Relaxed surfaces of ZnTiSb2 (I-42d)

Miller indices refer to the conventional cell with roughly a = 6.2 Å, c = 12.3 Å. A slab's termination, or an adsorbate's site, needn't be the most stable one. Unless it was free, the lattice is the bulk crystal's, which may come from another functional.

A (103) slab (32 Sb, 16 Ti and 16 Zn atoms), relaxed in r2SCAN with the first 22 atoms held:
64
Lattice="11.5827 0 0 3.3262 11.96 0 0 0 28.3868" pbc="T T F"
Zn 9 0.718 12.055
Zn 10.663 6.698 12.055
Sb 11.476 1.626 12.483
Sb 13.139 7.606 12.483
Zn 3.208 5.55 12.91
Zn 4.871 11.53 12.91
Sb 4.014 0.494 13.346
Sb 5.677 6.474 13.346
Ti 7.337 4.402 13.766
Ti 9 10.382 13.766
Sb 9.82 5.337 14.193
Sb 11.483 11.317 14.193
Ti 11.465 3.254 14.621
Ti 13.128 9.234 14.621
Sb 2.373 4.172 15.041
Sb 4.037 10.152 15.041
Zn 4.01 2.106 15.477
Zn 5.673 8.086 15.477
Sb 6.486 3.013 15.904
Sb 8.15 8.993 15.904
Zn 8.139 0.958 16.332
Zn 9.802 6.938 16.332
Sb 0.89 2.275 7.864
Sb 13.532 7.623 8.292
Ti 1.609 4.905 8.448
Sb 6.802 6.699 9.025
Sb 5.131 0.668 9.069
Sb 9.871 2.815 9.129
Zn 4.336 7.544 9.265
Sb 10.898 5.52 9.661
Sb 12.423 11.364 9.733
Zn 2.609 1.316 9.806
Ti 11.555 0.624 9.981
Ti 13.99 9.251 10.34
Sb 4.952 10.424 10.376
Sb 3.371 4.273 10.463
Ti 12.351 3.361 10.599
Zn 6.036 5.114 10.947
Zn 7.765 10.92 10.908
Ti 4.851 2.073 11.222
Ti 6.283 8.129 11.153
Sb 7.432 2.913 11.545
Sb 8.839 8.643 11.783
Sb 10.754 1.697 16.654
Sb 12.325 7.822 16.721
Ti 2.557 5.876 17.207
Ti 4.487 11.846 17.269
Zn 13.994 9.753 17.352
Zn 1.324 3.049 17.453
Ti 6.675 4.941 17.797
Sb 4.916 7.064 17.921
Sb 3.436 1.207 18.015
Ti 8.176 10.781 18.085
Ti 5.98 2.157 18.403
Sb 10.652 11.757 18.611
Zn 4.082 4.1 18.668
Sb 9.047 6.037 18.734
Zn 5.634 9.698 18.874
Sb 8.53 3.199 19.252
Sb 1.582 4.823 19.361
Sb 3.345 10.936 19.429
Ti 6.762 6.72 19.928
Sb 7.824 9.206 20.203
Sb 6.091 4.061 20.559

A (100) slab (16 Sb, 8 Ti and 8 Zn atoms), relaxed in r2SCAN with the first 12 atoms held:
32
Lattice="6.207 0 0 0 12.3034 0 0 0 27.1423" pbc="T T F"
Zn 0 0 12.019
Zn 3.103 3.076 12.019
Ti 0 6.152 12.019
Ti 3.103 9.228 12.019
Sb 1.552 1.538 13.557
Sb 4.641 4.614 13.571
Sb 1.552 7.69 13.585
Sb 4.669 10.766 13.571
Ti 3.103 0 15.123
Ti 0 3.076 15.123
Zn 3.103 6.152 15.123
Zn 0 9.228 15.123
Sb 1.533 1.46 7.578
Sb 5.411 12.248 7.704
Ti 3.106 11.965 8.872
Zn 5.013 10.464 10.093
Sb 4.586 1.487 10.328
Ti 1.664 1.512 10.394
Sb 4.642 7.639 10.418
Sb 1.21 4.32 10.517
Sb 1.442 10.702 10.549
Zn 2.944 6.051 11.705
Zn 0.159 12.203 15.437
Sb 1.661 4.55 16.593
Sb 1.893 10.472 16.625
Sb 4.668 1.487 16.725
Ti 1.44 7.664 16.749
Sb 4.725 7.638 16.815
Zn 4.297 4.312 17.049
Ti 6.204 5.813 18.271
Sb 3.899 6.096 19.438
Sb 1.571 7.612 19.564

A (103) slab (16 Sb, 8 Ti and 8 Zn atoms), relaxed in r2SCAN with the first 12 atoms held:
32
Lattice="6.207 0 0 -3.1035 11.1592 0 0 0 27.9591" pbc="T T F"
Ti 3.103 10.266 11.627
Sb 4.641 1.249 12.055
Ti 0 3.391 12.483
Sb 4.655 5.546 12.902
Zn 0 7.676 13.338
Sb -1.538 9.819 13.766
Zn 3.103 0.802 14.193
Sb 1.552 2.933 14.629
Ti 3.103 5.087 15.049
Sb 1.538 7.229 15.477
Ti 3.103 9.372 15.904
Sb 4.655 0.367 16.324
Sb 4.74 2.372 7.792
Sb -1.133 6.181 9.191
Sb -1.457 10.346 9.478
Zn 0.005 1.251 9.653
Zn 3.134 1.312 9.667
Ti 4.549 3.656 10.086
Sb 1.64 3.599 10.486
Zn 2.841 5.938 10.655
Ti -1.586 8.045 11.08
Sb 1.538 8.152 11.16
Zn -1.363 7.091 16.219
Zn -0.145 2.504 16.68
Ti 1.199 4.793 17.209
Sb 4.301 4.624 17.399
Sb -1.244 9.446 17.877
Sb 1.08 7.461 18.32
Ti 3.209 0.605 18.584
Zn 2.41 9.922 18.613
Sb 1.323 2.57 19.001
Sb 5.373 0.908 20.199

A (101) slab (24 Sb, 12 Ti and 12 Zn atoms), relaxed in r2SCAN with the first 22 atoms held:
48
Lattice="7.5569 0 0 -2.4587 11.3188 0 0 0 31.3251" pbc="T T F"
Zn 5.008 1.148 12.199
Zn 0 6.808 12.199
Sb 3.75 3.401 12.892
Sb -1.258 9.06 12.892
Zn 1.229 2.85 13.584
Zn 3.778 8.509 13.584
Sb -0.017 5.113 14.264
Sb 2.532 10.773 14.264
Ti 5.008 4.552 14.97
Ti 0 10.211 14.97
Sb 1.213 1.171 15.663
Sb 3.762 6.831 15.663
Ti 6.237 0.594 16.355
Ti 1.229 6.254 16.355
Sb 4.979 2.863 17.061
Sb -0.028 8.522 17.061
Zn 2.459 2.296 17.741
Zn 5.008 7.956 17.741
Sb 1.201 4.549 18.433
Sb 3.75 10.209 18.433
Zn 6.237 3.998 19.126
Zn 1.229 9.658 19.126
Sb 1.397 7.645 7.747
Sb 1.225 4.86 8.583
Sb 4.926 9.72 8.931
Zn -0.765 7.902 9.269
Ti 2.456 9.058 9.715
Sb 3.768 0.216 9.97
Sb -1.129 5.388 10.187
Zn 2.333 2.374 10.258
Ti 3.534 4.809 10.371
Ti -1.188 10.832 10.829
Sb -0.014 1.825 11.443
Ti 1.264 4.501 11.554
Sb 2.655 7.095 11.609
Sb 4.597 6.198 19.655
Sb 2.512 0.72 19.866
Ti 3.658 3.419 20.091
Ti 7.534 0.043 20.555
Sb 5.721 1.933 20.947
Ti 2.065 5.329 20.976
Sb 0.977 7.889 21.158
Zn -0.668 4.412 21.667
Ti -1.463 7.001 21.829
Sb 1.431 2.552 21.938
Zn 3.41 7.602 21.941
Sb 5.196 9.433 22.431
Sb 4.243 4.989 22.757
